Relaxed structures from a DFT study of an N vacancy near the interface of Al2O3 on Al0.25Ga0.75N(0001)

They can include metastable forms and reference structures, such as a clean host or a free molecule. Learned potentials proposed many of the starting structures, and made any amorphous part.

A periodic cell (Al71Ga56H4N74O79, charge -3), relaxed in r2SCAN:
284
Lattice="11.4785 0 0 -0.4415 11.47 0 -0.3357 -0.4538 23.5157" pbc="T T T"
N 5.582 3.187 -0.001
N 7.843 5.507 0.044
N 0.802 10.11 0.043
N 8.721 2.408 0.135
N 2.531 4.019 0.099
N 10.944 4.811 0.091
N 0.354 1.7 0.17
N 4.713 6.313 0.175
N 1.74 7.108 0.247
N 6.918 8.614 0.174
N 3.953 9.348 0.247
N 6.536 0.181 0.308
N 10.04 7.862 0.314
N 9.111 10.94 0.324
Al 5.172 1.474 0.724
Ga 2.179 2.193 0.709
Ga 10.477 3.02 0.745
Ga 7.353 3.732 0.69
Ga 4.332 4.483 0.74
Ga 1.215 5.284 0.776
Ga 9.57 6.016 0.809
Ga 6.541 6.78 0.776
Al 3.486 7.591 0.836
Ga 0.356 8.374 0.847
Ga 2.563 10.646 0.764
Ga 10.96 11.362 0.808
Al 8.281 0.737 0.887
Ga 8.667 9.11 0.904
Al 5.666 9.857 0.865
N 5.164 1.413 2.659
N 2.156 2.198 2.666
N 10.518 2.986 2.69
N 7.402 3.738 2.68
N 4.344 4.516 2.677
N 1.221 5.346 2.711
N 6.526 6.821 2.723
N 3.395 7.583 2.717
N 5.657 9.916 2.745
N 2.548 10.7 2.716
N 10.947 11.396 2.744
N 8.231 0.703 2.762
N 9.607 6.031 2.757
N 0.39 8.332 2.782
N 8.723 9.112 2.815
Ga 5.639 3.208 3.323
Ga 2.556 4.024 3.269
Ga 4.753 6.305 3.345
Al 6.491 0.209 3.356
Al 3.429 0.97 3.355
Ga 0.383 1.725 3.37
Ga 8.747 2.492 3.37
Ga 10.951 4.76 3.376
Ga 7.828 5.516 3.362
Al 1.679 7.069 3.366
Ga 10.068 7.823 3.388
Ga 6.95 8.601 3.412
Ga 3.861 9.391 3.355
Ga 0.805 10.14 3.402
Ga 9.165 10.915 3.404
N 2.583 4.113 5.158
N 6.505 0.203 5.256
N 3.38 0.938 5.253
N 0.34 1.742 5.308
N 8.804 2.486 5.333
N 5.65 3.22 5.278
N 10.934 4.708 5.339
N 7.811 5.551 5.315
N 4.811 6.356 5.296
N 1.659 7.075 5.26
N 10.032 7.847 5.338
N 3.83 9.418 5.3
N 0.821 10.146 5.343
N 6.989 8.58 5.361
N 9.169 10.851 5.354
Ga 8.275 0.691 5.939
Ga 5.123 1.445 5.943
Ga 7.418 3.732 5.927
Ga 4.329 4.537 5.856
Ga 1.239 5.276 5.918
Ga 9.612 6.024 5.923
Al 6.536 6.822 5.912
Ga 3.427 7.606 5.913
Ga 0.347 8.349 5.943
Al 8.734 9.097 5.937
Ga 5.622 9.887 5.925
Al 2.539 10.681 5.94
Ga -0.079 -0.046 5.962
Al 10.546 2.947 5.971
Ga 2.129 2.386 6.075
N 4.3 4.503 7.805
N 6.538 6.802 7.801
N 8.742 9.079 7.833
N 2.554 10.579 7.833
N -0.085 -0.101 7.923
N 8.253 0.699 7.902
N 5.044 1.436 7.9
N 10.575 2.84 7.899
N 7.452 3.674 7.885
N 1.26 5.219 7.905
N 9.624 5.983 7.869
N 3.433 7.622 7.871
N 0.342 8.294 7.896
N 5.573 9.872 7.878
Al 2.581 3.884 8.313
Ga 5.612 3.203 8.436
Ga 4.756 6.293 8.404
Ga 6.952 8.612 8.443
Ga 6.437 0.207 8.511
Al 8.777 2.423 8.473
Ga 10.93 4.686 8.498
Ga 7.839 5.506 8.466
Ga 1.683 7.033 8.502
Ga 10.054 7.771 8.505
Al 3.842 9.382 8.48
Ga 0.808 10.075 8.546
Ga 9.168 10.868 8.5
Ga 3.109 0.955 8.626
Al 0.422 1.56 8.642
N 2.642 3.916 10.308
N 4.761 6.25 10.331
N 8.774 2.448 10.362
N 5.604 3.24 10.388
N 7.812 5.517 10.425
N 6.927 8.672 10.386
N 3.852 9.38 10.389
N 6.472 0.18 10.483
N 10.877 4.667 10.482
N 1.691 6.994 10.489
N 10.055 7.735 10.462
N 0.851 10.017 10.532
N 9.207 10.853 10.457
N 3.413 0.816 10.645
N 0.262 1.638 10.589
Ga 7.4 3.696 10.912
Al 4.361 4.524 10.948
Ga 1.249 5.148 10.856
Ga 2.09 2.165 11.033
Ga 6.495 6.837 10.951
Ga 3.49 7.562 10.972
Ga 8.739 9.079 10.995
Al 5.59 9.887 10.991
Ga 8.283 0.66 11.062
Ga 5.137 1.481 11.061
Al 10.447 2.912 11.062
Ga 0.339 8.225 11.142
Ga 9.545 5.981 11.17
Al 2.555 10.547 11.17
Ga -0.513 11.248 11.212
H 8.319 0.697 12.6
O 4.723 4.742 12.726
O 1.167 4.965 12.712
O 6.584 7.304 12.732
O 5.339 9.869 12.741
O 7.349 3.378 12.768
O 3.863 7.447 12.791
O 9.05 8.944 12.833
O 4.773 2.02 12.904
O 10.408 2.974 12.898
O 1.89 2.416 12.999
O 8.994 6.093 13.025
O -0.261 10.699 13.025
O 2.576 10.705 12.985
O 0.223 7.864 13.067
Al 8.141 7.624 13.547
Al 5.702 3.402 13.621
Al 0.543 3.524 13.649
Al 5.308 8.248 13.693
Al 8.771 2.85 13.751
Al 3.974 5.988 13.801
Al 0.834 6.354 13.763
Al 4.179 10.694 13.842
Al 10.56 9.168 13.947
Al 3.335 2.179 13.99
Al 1.142 11.139 14.197
O 8.682 1.281 14.636
O -0.366 5.372 14.614
O 2.391 6.155 14.661
O 5.544 0.364 14.833
O 4.135 3.583 14.85
Al 9.333 5.7 14.799
O 6.955 8.534 14.759
O 5.093 6.729 14.925
O 4.252 9.268 14.883
O 3.093 0.721 15.026
O 9.592 7.601 15.001
O 0.436 0.8 15.053
O 6.67 2.91 15.103
O 9.027 3.944 15.07
O 0.753 9.652 15.15
O 9.466 10.184 15.126
Al 10.166 0.436 15.248
Al 7.034 1.082 15.435
O 0.855 3.354 15.397
O 7.522 5.838 15.537
Al 7.992 9.528 15.841
Al 6.497 7.213 16.011
Al 7.497 4.13 16.191
Al -0.117 4.735 16.323
Al 4.498 0.756 16.356
Al 2.346 6.344 16.425
O 7.258 10.997 16.409
Al 0.555 1.922 16.54
Al 4.358 3.878 16.59
Al 4.024 9.019 16.571
O 2.506 8.091 16.746
O 10.308 1.271 16.774
O 9.744 5.694 16.825
Al 0.989 9.116 16.787
O 0.744 6.112 16.919
Al 9.641 7.477 16.91
O 6.146 1.334 17.042
O 7.977 8.163 16.988
O 3.824 2.283 17.14
O 5.936 4.427 17.245
O 5.307 7.934 17.223
O 3.278 5.128 17.296
O 10.807 8.776 17.307
O 3.949 10.658 17.295
O -0.216 3.401 17.539
O 8.488 3.699 17.673
Al 7.164 0.286 17.928
Al 9.615 2.383 17.941
O 1.502 1.316 17.974
O 1.573 9.815 18.364
O 8.487 1.109 18.64
Al 9.078 5.251 18.554
Al 3.293 2.252 18.828
O 9.722 7.131 18.866
Al 5.07 7.586 18.949
Al 10.269 9.202 18.985
Al 1.519 -0.074 19.093
Al 5.894 4.555 19.072
O 5.899 10.708 19.085
O 2.103 3.597 19.184
Al 2.925 5.227 19.236
O 3.744 8.737 19.241
O 8.673 10.027 19.177
Al 4.082 10.577 19.212
O -0.635 10.92 19.177
Al 0.277 3.369 19.323
O 4.649 5.926 19.305
O 3.404 0.535 19.449
O 1.694 6.571 19.363
O 10.56 2.061 19.471
O 4.793 3.197 19.526
O 10.648 4.851 19.47
Al 1.95 8.374 19.525
Al 9.845 0.391 19.555
O 7.534 5.142 19.566
Al -0.178 6.578 19.682
Al 7.11 9.608 19.716
O 6.504 8.015 19.793
O 0.126 8.43 19.945
O 1.586 -0.333 21
O 6.716 1.998 21.183
O 0.543 3.54 21.195
O 3.044 5.04 21.153
O 3.983 10.538 21.171
O 9.283 0.529 21.272
O 2.055 8.606 21.335
O 3.392 2.211 21.395
Al 5.23 2.852 21.431
O 8.93 3.771 21.446
O 5.793 4.687 21.39
O 10.809 6.293 21.438
Al 3.18 0.387 21.549
Al 7.591 5.059 21.519
O 7.233 9.688 21.482
O 8.016 6.858 21.591
O 4.817 7.575 21.569
O 10.011 9.208 21.589
Al 0.473 9.532 21.627
Al 2.231 3.563 21.747
Al 10.585 4.47 21.71
Al 8.327 2.043 21.762
Al 4.465 5.825 21.833
Al 6.622 8.005 21.759
Al 3.672 8.938 21.909
Al 9.627 7.469 22.008
Al 8.743 10.407 22.03
H 0.007 1.218 22.664
H 1.372 6.689 22.742
H 6.233 -0.289 22.799
N 3.163 0.445 23.507

A periodic cell (Al71Ga56H4N74O79, charge -2, net moment 1 μB), relaxed in r2SCAN:
284
Lattice="11.4785 0 0 -0.4415 11.47 0 -0.3357 -0.4538 23.5157" pbc="T T T"
N 5.58 3.185 0.006
N 0.798 10.105 0.045
N 8.719 2.406 0.138
N 2.528 4.016 0.1
N 10.941 4.809 0.088
N 7.841 5.506 0.056
N 0.351 1.695 0.171
N 4.712 6.309 0.181
N 6.921 8.606 0.18
N 3.952 9.343 0.249
N 6.537 0.174 0.307
N 1.737 7.106 0.252
N 10.04 7.858 0.315
N 9.111 10.933 0.321
Al 5.173 1.469 0.723
Ga 2.177 2.191 0.708
Ga 10.473 3.02 0.742
Ga 7.348 3.729 0.69
Ga 4.329 4.479 0.743
Ga 1.211 5.279 0.776
Ga 9.57 6.013 0.809
Ga 6.537 6.775 0.784
Al 3.487 7.587 0.842
Ga 2.563 10.638 0.76
Ga 10.956 11.355 0.804
Al 8.282 0.731 0.884
Ga 0.354 8.37 0.851
Ga 8.668 9.105 0.906
Al 5.666 9.85 0.867
N 5.169 1.407 2.652
N 2.153 2.189 2.659
N 10.511 2.987 2.682
N 7.396 3.737 2.677
N 4.337 4.508 2.679
N 1.218 5.339 2.708
N 6.52 6.814 2.731
N 3.395 7.573 2.721
N 5.659 9.907 2.746
N 2.547 10.685 2.706
N 10.948 11.388 2.734
N 8.236 0.695 2.757
N 9.603 6.03 2.754
N 0.389 8.328 2.783
N 8.723 9.107 2.816
Al 3.433 0.957 3.345
Ga 5.631 3.203 3.325
Ga 2.55 4.013 3.28
Al 6.494 0.201 3.353
Ga 0.376 1.721 3.357
Ga 8.738 2.489 3.361
Ga 10.949 4.759 3.374
Ga 7.827 5.512 3.364
Ga 4.746 6.291 3.358
Al 1.677 7.062 3.372
Ga 10.068 7.82 3.391
Ga 6.949 8.594 3.417
Ga 3.861 9.383 3.357
Ga 0.806 10.138 3.405
Ga 9.169 10.911 3.407
N 6.516 0.191 5.246
N 3.399 0.913 5.225
N 2.56 4.092 5.163
N 0.308 1.746 5.276
N 8.779 2.489 5.309
N 5.636 3.218 5.272
N 10.923 4.717 5.323
N 7.807 5.549 5.312
N 4.8 6.331 5.307
N 1.655 7.072 5.261
N 10.034 7.848 5.335
N 3.835 9.401 5.297
N 0.823 10.149 5.341
N 6.992 8.571 5.362
N 9.18 10.853 5.352
Ga 8.28 0.691 5.933
Ga 5.13 1.433 5.93
Ga 7.401 3.731 5.926
Ga 4.292 4.508 5.884
Ga 1.232 5.268 5.934
Ga 9.609 6.027 5.927
Al 6.526 6.81 5.917
Ga 3.422 7.593 5.918
Ga 0.35 8.354 5.949
Al 8.74 9.101 5.939
Ga 5.626 9.881 5.923
Al 2.55 10.675 5.94
Ga -0.066 -0.027 5.969
Al 10.518 2.959 5.955
Ga 2.101 2.349 6.085
N 4.208 4.442 7.824
N 6.518 6.789 7.803
N 8.761 9.104 7.832
N 2.581 10.572 7.828
N -0.017 0.009 7.929
N 8.283 0.696 7.889
N 5.134 1.413 7.875
N 10.47 2.89 7.856
N 7.414 3.687 7.879
N 1.236 5.259 7.9
N 9.613 6.003 7.867
N 3.436 7.608 7.87
N 0.344 8.336 7.897
N 5.588 9.86 7.87
Ga 5.582 3.201 8.438
Al 2.424 3.772 8.384
Ga 4.723 6.244 8.404
Ga 6.963 8.606 8.437
Ga 6.484 0.187 8.506
Al 8.743 2.438 8.464
Ga 10.928 4.686 8.491
Ga 7.834 5.506 8.462
Ga 1.674 7.047 8.501
Ga 10.063 7.785 8.501
Al 3.854 9.367 8.479
Ga 0.828 10.127 8.545
Ga 9.227 10.91 8.493
Ga 3.225 0.979 8.574
Al 0.46 1.768 8.611
N 4.767 6.246 10.329
N 8.771 2.451 10.357
N 5.609 3.239 10.39
N 2.659 3.951 10.378
N 7.813 5.519 10.419
N 6.939 8.67 10.377
N 3.862 9.369 10.384
N 9.225 10.858 10.441
N 6.493 0.172 10.475
N 10.87 4.678 10.482
N 1.688 6.998 10.49
N 10.062 7.742 10.455
N 0.859 10.029 10.526
N 3.444 0.805 10.636
N 0.264 1.639 10.592
Ga 7.402 3.697 10.911
Ga 1.244 5.15 10.871
Ga 6.496 6.839 10.944
Ga 2.107 2.164 10.961
Al 4.372 4.525 10.966
Ga 3.492 7.556 10.967
Ga 8.749 9.09 10.98
Al 5.597 9.883 10.988
Ga 8.3 0.659 11.06
Ga 5.156 1.474 11.06
Al 10.452 2.914 11.056
Ga 0.344 8.24 11.133
Ga -0.06 -0.199 11.204
Ga 9.544 5.99 11.16
Al 2.569 10.55 11.163
H 8.339 0.675 12.599
O 4.746 4.75 12.74
O 1.135 4.956 12.73
O 6.58 7.312 12.723
O 5.335 9.869 12.737
O 7.366 3.391 12.768
O 3.854 7.438 12.787
O 9.048 8.958 12.818
O 4.805 2.018 12.901
O 10.416 2.975 12.895
O 1.914 2.388 12.988
O 8.998 6.111 13.011
O -0.256 10.701 13.018
O 2.576 10.698 12.978
O 0.224 7.869 13.052
Al 8.136 7.642 13.537
Al 5.719 3.407 13.622
Al 0.576 3.466 13.623
Al 5.3 8.25 13.687
Al 8.786 2.865 13.756
Al 3.973 5.988 13.808
Al 0.827 6.357 13.766
Al 4.177 10.696 13.84
Al 10.559 9.18 13.934
Al 3.36 2.163 13.971
Al 1.147 11.138 14.189
O 8.692 1.292 14.633
O -0.379 5.457 14.661
O 2.386 6.154 14.668
O 5.556 0.36 14.831
O 4.14 3.572 14.847
Al 9.325 5.723 14.79
O 6.948 8.542 14.754
O 5.09 6.736 14.924
O 4.244 9.268 14.878
O 3.11 0.71 15.016
O 9.558 7.624 15.001
O 0.445 0.805 15.052
O 6.684 2.917 15.104
O 9.042 3.964 15.074
O 0.754 9.654 15.15
O 9.47 10.192 15.117
Al 10.171 0.442 15.246
Al 7.043 1.086 15.431
O 0.82 3.365 15.383
O 7.519 5.846 15.535
Al 7.996 9.531 15.829
Al 6.493 7.222 16.006
Al 7.506 4.138 16.191
Al 4.507 0.751 16.349
Al -0.136 4.746 16.324
Al 2.334 6.332 16.435
O 7.27 11.003 16.407
Al 0.55 1.932 16.538
Al 4.362 3.872 16.585
Al 4.015 9.014 16.564
O 10.312 1.27 16.777
O 2.498 8.084 16.753
Al 0.986 9.118 16.787
O 9.729 5.71 16.854
Al 9.623 7.488 16.913
O 6.148 1.334 17.039
O 0.75 6.082 16.978
O 7.965 8.179 16.996
O 3.825 2.277 17.137
O 5.938 4.428 17.243
O 5.3 7.934 17.224
O 3.286 5.122 17.302
O 10.805 8.771 17.311
O 3.948 10.654 17.296
O -0.221 3.405 17.544
O 8.488 3.699 17.679
Al 7.166 0.285 17.925
Al 9.614 2.381 17.944
O 1.503 1.325 17.981
O 1.574 9.815 18.368
O 8.486 1.107 18.646
Al 9.075 5.252 18.564
Al 3.282 2.246 18.816
O 9.72 7.147 18.893
Al 5.068 7.584 18.947
Al 10.266 9.193 18.99
Al 1.516 -0.075 19.094
Al 5.892 4.552 19.064
O 5.899 10.707 19.084
O 2.103 3.596 19.198
Al 2.925 5.225 19.237
O 8.675 10.026 19.199
Al 4.082 10.576 19.207
O -0.636 10.915 19.181
Al 0.275 3.366 19.322
O 4.65 5.925 19.317
O 3.746 8.737 19.257
O 1.7 6.572 19.386
O 3.4 0.534 19.457
O 10.559 2.059 19.478
O 4.789 3.197 19.531
O 10.641 4.849 19.493
Al 1.952 8.375 19.529
Al 9.844 0.388 19.556
O 7.529 5.138 19.575
Al -0.173 6.58 19.683
Al 7.105 9.604 19.715
O 6.5 8.01 19.8
O 0.131 8.436 19.956
O 1.58 -0.332 21.009
O 6.71 1.994 21.195
O 0.541 3.531 21.203
O 3.044 5.038 21.163
O 3.985 10.541 21.18
O 9.285 0.529 21.28
O 2.055 8.607 21.345
O 3.394 2.209 21.408
Al 5.225 2.853 21.426
O 5.792 4.684 21.407
O 10.817 6.295 21.448
Al 3.179 0.384 21.546
O 8.924 3.769 21.455
Al 7.586 5.054 21.52
O 7.226 9.684 21.486
O 8.015 6.851 21.6
O 4.82 7.572 21.583
O 10.009 9.204 21.598
Al 0.473 9.529 21.623
Al 2.232 3.561 21.745
Al 10.584 4.471 21.697
Al 8.324 2.04 21.763
Al 4.465 5.822 21.835
Al 6.622 8 21.759
Al 3.674 8.937 21.908
Al 9.627 7.466 22.007
Al 8.737 10.401 22.024
H 0.004 1.215 22.666
H 1.37 6.689 22.748
H 6.232 -0.3 22.797
N 3.157 0.442 23.511

A periodic cell (Al71Ga56H4N74O79, charge -1), relaxed in r2SCAN:
284
Lattice="11.4785 0 0 -0.4415 11.47 0 -0.3357 -0.4538 23.5157" pbc="T T T"
N 3.492 0.904 0.006
N 5.583 3.19 0.019
N 2.53 4.024 0.107
N 10.941 4.81 0.099
N 7.842 5.51 0.063
N 0.798 10.116 0.059
N 0.353 1.702 0.186
N 8.723 2.412 0.15
N 4.713 6.317 0.185
N 6.919 8.615 0.186
N 6.536 0.184 0.318
N 1.735 7.113 0.255
N 10.038 7.862 0.324
N 3.948 9.353 0.254
N 9.112 10.941 0.335
Al 5.171 1.476 0.731
Ga 2.179 2.2 0.714
Ga 7.352 3.734 0.694
Ga 4.334 4.487 0.743
Ga 10.477 3.022 0.755
Ga 1.211 5.286 0.776
Ga 9.57 6.016 0.812
Ga 6.539 6.783 0.78
Al 3.485 7.596 0.839
Ga 2.563 10.649 0.767
Ga 10.956 11.365 0.817
Al 8.281 0.739 0.895
Ga 0.352 8.377 0.852
Ga 8.666 9.111 0.908
Al 5.664 9.859 0.868
N 5.163 1.415 2.669
N 2.155 2.204 2.673
N 10.521 2.986 2.705
N 7.404 3.739 2.69
N 4.346 4.52 2.683
N 1.218 5.349 2.712
N 6.527 6.823 2.73
N 3.394 7.586 2.722
N 2.545 10.701 2.722
N 8.233 0.705 2.772
N 9.607 6.032 2.762
N 0.387 8.336 2.786
N 8.723 9.114 2.821
N 5.657 9.918 2.751
N 10.947 11.404 2.755
Ga 5.638 3.209 3.324
Ga 2.557 4.033 3.266
Ga 4.752 6.309 3.345
Al 6.489 0.212 3.361
Al 3.427 0.973 3.358
Ga 0.389 1.73 3.382
Ga 8.746 2.494 3.374
Ga 10.951 4.763 3.377
Ga 7.828 5.518 3.362
Al 1.677 7.073 3.366
Ga 10.066 7.825 3.387
Ga 6.948 8.604 3.413
Ga 3.86 9.394 3.354
Ga 0.803 10.143 3.405
Ga 9.164 10.917 3.407
N 2.58 4.128 5.153
N 6.501 0.208 5.262
N 3.373 0.943 5.26
N 0.354 1.751 5.327
N 8.805 2.489 5.336
N 5.647 3.223 5.279
N 10.931 4.713 5.338
N 7.809 5.553 5.314
N 4.809 6.36 5.295
N 1.655 7.082 5.26
N 10.029 7.848 5.336
N 3.828 9.42 5.298
N 0.815 10.148 5.344
N 6.987 8.585 5.36
N 9.17 10.858 5.356
Ga 8.272 0.694 5.94
Ga 5.117 1.448 5.944
Ga 7.416 3.734 5.925
Ga 4.328 4.544 5.852
Ga 1.233 5.287 5.913
Ga 9.609 6.027 5.921
Al 6.535 6.825 5.91
Ga 3.424 7.609 5.909
Ga 0.342 8.353 5.942
Al 8.733 9.101 5.935
Ga 5.62 9.89 5.924
Al 2.535 10.678 5.939
Ga -0.079 -0.043 5.966
Al 10.547 2.953 5.976
Ga 2.149 2.405 6.071
N 4.297 4.509 7.799
N 6.536 6.802 7.798
N 8.738 9.077 7.831
N 2.546 10.56 7.828
N -0.096 -0.101 7.924
N 8.247 0.698 7.899
N 5.027 1.435 7.898
N 10.575 2.842 7.902
N 7.445 3.673 7.88
N 1.244 5.234 7.897
N 9.615 5.982 7.864
N 3.431 7.616 7.864
N 0.332 8.296 7.891
N 5.57 9.871 7.873
Al 2.568 3.913 8.294
Ga 5.604 3.203 8.432
Ga 4.755 6.295 8.402
Ga 6.948 8.612 8.442
Ga 6.428 0.206 8.51
Al 8.772 2.423 8.474
Ga 10.92 4.689 8.498
Ga 7.833 5.504 8.464
Ga 1.678 7.042 8.498
Ga 10.048 7.77 8.503
Al 3.839 9.374 8.478
Ga 0.798 10.072 8.547
Ga 9.159 10.865 8.502
Ga 3.092 0.923 8.62
Al 0.411 1.552 8.662
N 2.63 3.909 10.285
N 4.756 6.248 10.325
N 8.767 2.448 10.36
N 5.598 3.24 10.378
N 7.805 5.515 10.417
N 6.924 8.669 10.381
N 3.845 9.38 10.383
N 6.462 0.18 10.475
N 10.87 4.67 10.477
N 1.688 6.994 10.478
N 10.051 7.733 10.455
N 0.842 10.015 10.527
N 9.2 10.852 10.454
N 3.398 0.824 10.624
N 0.255 1.634 10.596
Ga 1.243 5.149 10.848
Ga 7.392 3.694 10.911
Al 4.355 4.521 10.941
Ga 2.08 2.169 11.047
Ga 6.489 6.835 10.953
Ga 3.488 7.563 10.972
Ga 8.733 9.078 10.998
Al 5.585 9.885 10.99
Ga 8.273 0.659 11.065
Ga 5.128 1.482 11.055
Al 10.439 2.913 11.067
Ga 0.333 8.223 11.138
Ga 9.536 5.983 11.166
Al 2.549 10.549 11.167
Ga -0.522 11.244 11.22
H 8.304 0.68 12.602
O 4.712 4.738 12.714
O 1.175 4.976 12.698
O 6.587 7.302 12.727
O 5.335 9.868 12.736
O 7.342 3.377 12.759
O 3.862 7.443 12.783
O 9.053 8.938 12.826
O 4.761 2.02 12.89
O 10.4 2.986 12.893
O 1.884 2.431 12.993
O 9.005 6.09 13.011
O 0.228 7.86 13.049
O -0.26 10.696 13.02
O 2.576 10.711 12.975
Al 8.144 7.62 13.55
Al 5.696 3.398 13.619
Al 0.53 3.548 13.658
Al 5.309 8.247 13.693
Al 8.762 2.85 13.756
Al 3.975 5.986 13.799
Al 0.841 6.357 13.761
Al 4.178 10.693 13.841
Al 3.326 2.18 13.99
Al 10.561 9.166 13.953
Al 1.14 11.136 14.203
O 8.681 1.276 14.63
O -0.356 5.353 14.597
O 2.394 6.155 14.658
O 5.54 0.369 14.828
O 4.137 3.583 14.844
Al 9.341 5.695 14.794
O 6.957 8.533 14.754
O 5.095 6.728 14.919
O 4.252 9.268 14.879
O 3.088 0.72 15.02
O 9.604 7.593 14.991
O 0.434 0.792 15.059
O 6.676 2.911 15.093
O 9.031 3.943 15.07
O 0.749 9.639 15.143
O 9.464 10.18 15.124
Al 10.162 0.434 15.257
Al 7.034 1.08 15.433
O 0.858 3.349 15.4
O 7.528 5.841 15.522
Al 7.988 9.53 15.841
Al 6.5 7.212 16.009
Al 7.5 4.133 16.186
Al -0.113 4.734 16.326
Al 4.498 0.757 16.354
Al 2.349 6.348 16.423
O 7.258 11 16.412
Al 0.553 1.921 16.546
Al 4.355 3.88 16.587
Al 4.027 9.022 16.569
O 2.51 8.095 16.749
O 10.306 1.275 16.779
O 9.748 5.691 16.822
Al 0.989 9.111 16.787
O 0.741 6.125 16.901
Al 9.645 7.473 16.907
O 6.144 1.338 17.038
O 7.982 8.16 16.983
O 3.821 2.285 17.136
O 5.934 4.435 17.236
O 5.308 7.935 17.224
O 3.274 5.128 17.301
O 10.806 8.776 17.308
O 3.946 10.66 17.298
O -0.213 3.406 17.547
O 8.485 3.702 17.675
Al 7.159 0.291 17.931
Al 9.611 2.385 17.948
O 1.505 1.323 17.985
O 1.568 9.814 18.37
O 8.483 1.109 18.65
Al 9.079 5.251 18.557
Al 3.282 2.249 18.819
O 9.722 7.123 18.868
Al 5.069 7.588 18.949
Al 10.27 9.208 18.981
Al 1.517 -0.074 19.099
Al 5.892 4.556 19.061
O 5.896 10.712 19.09
O 2.104 3.598 19.205
Al 2.922 5.231 19.24
O 8.675 10.025 19.2
Al 4.079 10.578 19.214
O -0.636 10.924 19.185
Al 0.276 3.366 19.33
O 4.648 5.928 19.315
O 3.742 8.737 19.258
O 1.685 6.572 19.366
O 3.399 0.537 19.464
O 10.555 2.063 19.481
O 4.793 3.198 19.531
O 10.643 4.847 19.493
Al 1.944 8.374 19.531
Al 9.842 0.394 19.563
O 7.529 5.138 19.574
Al -0.184 6.58 19.691
Al 7.104 9.613 19.724
O 6.498 8.019 19.805
O 0.117 8.435 19.957
O 1.58 -0.329 21.015
O 6.711 1.994 21.208
O 0.541 3.532 21.211
O 3.038 5.049 21.166
O 3.98 10.543 21.185
O 9.287 0.534 21.289
O 2.047 8.605 21.347
O 3.398 2.215 21.416
Al 5.227 2.857 21.427
O 5.79 4.687 21.413
O 8.923 3.772 21.462
Al 7.586 5.059 21.517
O 10.808 6.295 21.453
O 7.228 9.69 21.494
Al 3.179 0.39 21.551
O 8.012 6.856 21.605
O 4.817 7.578 21.588
O 10.011 9.21 21.616
Al 0.468 9.535 21.631
Al 2.233 3.567 21.747
Al 10.582 4.47 21.704
Al 8.326 2.044 21.771
Al 4.464 5.828 21.836
Al 6.619 8.007 21.761
Al 3.668 8.94 21.91
Al 9.624 7.47 22.015
Al 8.739 10.407 22.036
H 0.004 1.222 22.68
H 6.233 -0.285 22.809
H 1.368 6.696 22.751
